Relaxed surfaces of Sc4HO3 (Pm-3m)

Miller indices refer to the conventional cell with roughly a = 4.5 Å. A slab's termination, or an adsorbate's site, needn't be the most stable one. Unless it was free, the lattice is the bulk crystal's, which may come from another functional.

A (100) slab (3 H, 9 O and 12 Sc atoms, net moment 2.7 μB), relaxed in r2SCAN with the first 8 atoms held:
24
Lattice="4.4611 0 0 0 4.4611 0 0 0 26.0526" pbc="T T F"
H 0 0 11.911
Sc 2.231 0 11.911
Sc 0 2.231 11.911
O 2.231 2.231 11.911
Sc 0 0 14.142
O 2.231 0 14.142
O 0 2.231 14.142
Sc 2.231 2.231 14.142
Sc 2.231 0 7.508
Sc 0 2.231 7.508
O 2.231 2.231 7.463
H 0 0 7.672
Sc 0 0 9.694
O 2.231 0 9.676
O 0 2.231 9.676
Sc 2.231 2.231 9.696
H 0 0 16.186
Sc 2.231 0 16.381
Sc 0 2.231 16.381
O 2.231 2.231 16.404
Sc 2.231 2.231 18.53
O 2.231 0 18.717
O 0 2.231 18.717
Sc 0 0 18.81

A (310) slab (8 H, 24 O and 32 Sc atoms, net moment 5.1 μB), relaxed in r2SCAN with the first 24 atoms held:
64
Lattice="4.4611 0 0 0 14.1071 0 0 0 25.4803" pbc="T T F"
Sc 0 2.116 10.977
O 2.231 2.116 10.977
Sc 0 9.17 10.977
O 2.231 9.17 10.977
O 0 0 11.682
Sc 2.231 0 11.682
H 0 7.054 11.682
Sc 2.231 7.054 11.682
Sc 0 4.937 12.387
O 2.231 4.937 12.387
Sc 0 11.991 12.387
O 2.231 11.991 12.387
H 0 2.821 13.093
Sc 2.231 2.821 13.093
O 0 9.875 13.093
Sc 2.231 9.875 13.093
Sc 0 0.705 13.798
O 2.231 0.705 13.798
Sc 0 7.759 13.798
O 2.231 7.759 13.798
O 0 5.643 14.504
Sc 2.231 5.643 14.504
H 0 12.696 14.504
Sc 2.231 12.696 14.504
Sc 2.231 5.452 7.438
O 0 12.348 7.628
Sc 2.231 12.576 7.57
H 0 5.4 7.694
Sc 0 10.35 7.986
O 2.231 10.485 8.112
Sc 0 3.431 8.178
O 2.231 3.49 8.223
Sc 2.231 1.438 8.864
O 0 8.44 8.892
Sc 2.231 8.418 8.902
H 0 1.453 9.087
Sc 0 6.344 9.509
O 2.231 6.299 9.505
Sc 0 13.409 9.524
O 2.231 13.355 9.505
O 0 4.229 10.249
Sc 2.231 4.235 10.301
Sc 2.231 11.256 10.323
H 0 11.34 10.441
Sc 0 3.533 15.149
O 2.231 3.546 15.24
O 2.231 10.546 15.24
Sc 0 10.552 15.225
H 0 8.388 15.7
Sc 2.231 1.382 15.953
O 0 1.453 15.98
Sc 2.231 8.454 16.107
O 2.231 6.328 16.562
Sc 0 6.381 16.627
O 2.231 13.434 16.631
Sc 0 13.435 16.702
H 0 4.235 17.038
Sc 2.231 11.38 17.188
Sc 2.231 4.315 17.329
O 0 11.382 17.417
O 2.231 2.312 17.899
Sc 0 2.153 18.023
O 2.231 9.517 18.09
Sc 0 9.499 18.265

A (210) slab (6 H, 18 O and 24 Sc atoms, net moment 3.2 μB), relaxed in r2SCAN with the first 20 atoms held:
48
Lattice="4.4611 0 0 0 9.9752 0 0 0 26.8703" pbc="T T F"
Sc 0 0 11.44
O 2.231 0 11.44
O 0 4.988 11.44
Sc 2.231 4.988 11.44
Sc 0 2.993 12.438
O 2.231 2.993 12.438
H 0 7.98 12.438
Sc 2.231 7.98 12.438
O 0 0.998 13.435
Sc 2.231 0.998 13.435
Sc 0 5.985 13.435
O 2.231 5.985 13.435
H 0 3.99 14.433
Sc 2.231 3.99 14.433
Sc 0 8.978 14.433
O 2.231 8.978 14.433
Sc 0 1.995 15.43
O 2.231 1.995 15.43
O 0 6.983 15.43
Sc 2.231 6.983 15.43
Sc 0 7.877 7.493
O 2.231 7.766 7.611
Sc 0 0.854 8.254
Sc 2.231 5.892 8.47
O 2.231 0.843 8.554
H 0 6.045 8.715
Sc 0 4.013 9.433
O 0 8.943 9.403
Sc 2.231 8.935 9.402
O 2.231 4.029 9.507
Sc 2.231 2.008 10.337
O 2.231 6.953 10.442
Sc 0 6.981 10.506
H 0 2.015 10.566
H 0 9.921 16.219
Sc 2.231 0.035 16.365
Sc 0 5 16.491
O 2.231 5.033 16.466
O 0 3.012 17.375
Sc 2.231 3.03 17.381
Sc 0 8.101 17.417
O 2.231 8.056 17.436
H 0 6.197 18.145
Sc 2.231 6.101 18.447
O 2.231 1.171 18.496
Sc 0 1.271 18.567
O 0 9.325 19.216
Sc 2.231 9.135 19.259

A (211) slab (6 H, 18 O and 24 Sc atoms, net moment 0.9 μB), relaxed in r2SCAN with the first 16 atoms held:
48
Lattice="6.3089 0 0 0 7.7268 0 0 0 24.9167" pbc="T T F"
Sc 1.577 1.288 11.092
Sc 4.732 1.288 11.092
O 1.577 5.151 11.092
O 4.732 5.151 11.092
O 0 0 12.003
H 3.154 0 12.003
Sc 0 3.863 12.003
Sc 3.154 3.863 12.003
O 1.577 2.576 12.914
O 4.732 2.576 12.914
Sc 1.577 6.439 12.914
Sc 4.732 6.439 12.914
Sc 0 1.288 13.824
Sc 3.154 1.288 13.824
H 0 5.151 13.824
O 3.154 5.151 13.824
Sc 1.539 6.404 7.513
Sc 4.77 6.404 7.513
O 1.561 2.467 7.833
O 4.747 2.467 7.833
Sc 0 1.263 8.155
Sc 3.154 1.359 8.25
O 0 5.196 8.387
H 3.154 5.166 8.626
O 1.569 0.025 9.251
O 4.74 0.025 9.251
Sc 1.557 3.9 9.27
Sc 4.751 3.9 9.27
O 3.154 2.56 10.18
Sc 3.154 6.435 10.167
Sc 0 6.453 10.209
H 0 2.657 10.306
O 1.557 0.032 14.773
O 4.752 0.032 14.773
Sc 1.614 3.828 14.787
Sc 4.695 3.828 14.787
H 3.154 2.519 15.484
O 0 2.488 15.634
Sc 0 6.404 15.625
Sc 3.154 6.472 15.64
O 1.593 5.276 16.585
O 4.716 5.276 16.585
Sc 1.573 1.298 16.663
Sc 4.736 1.298 16.663
H 0 0.11 17.084
O 3.154 0.19 17.12
Sc 0 3.937 17.227
Sc 3.154 4.187 17.502
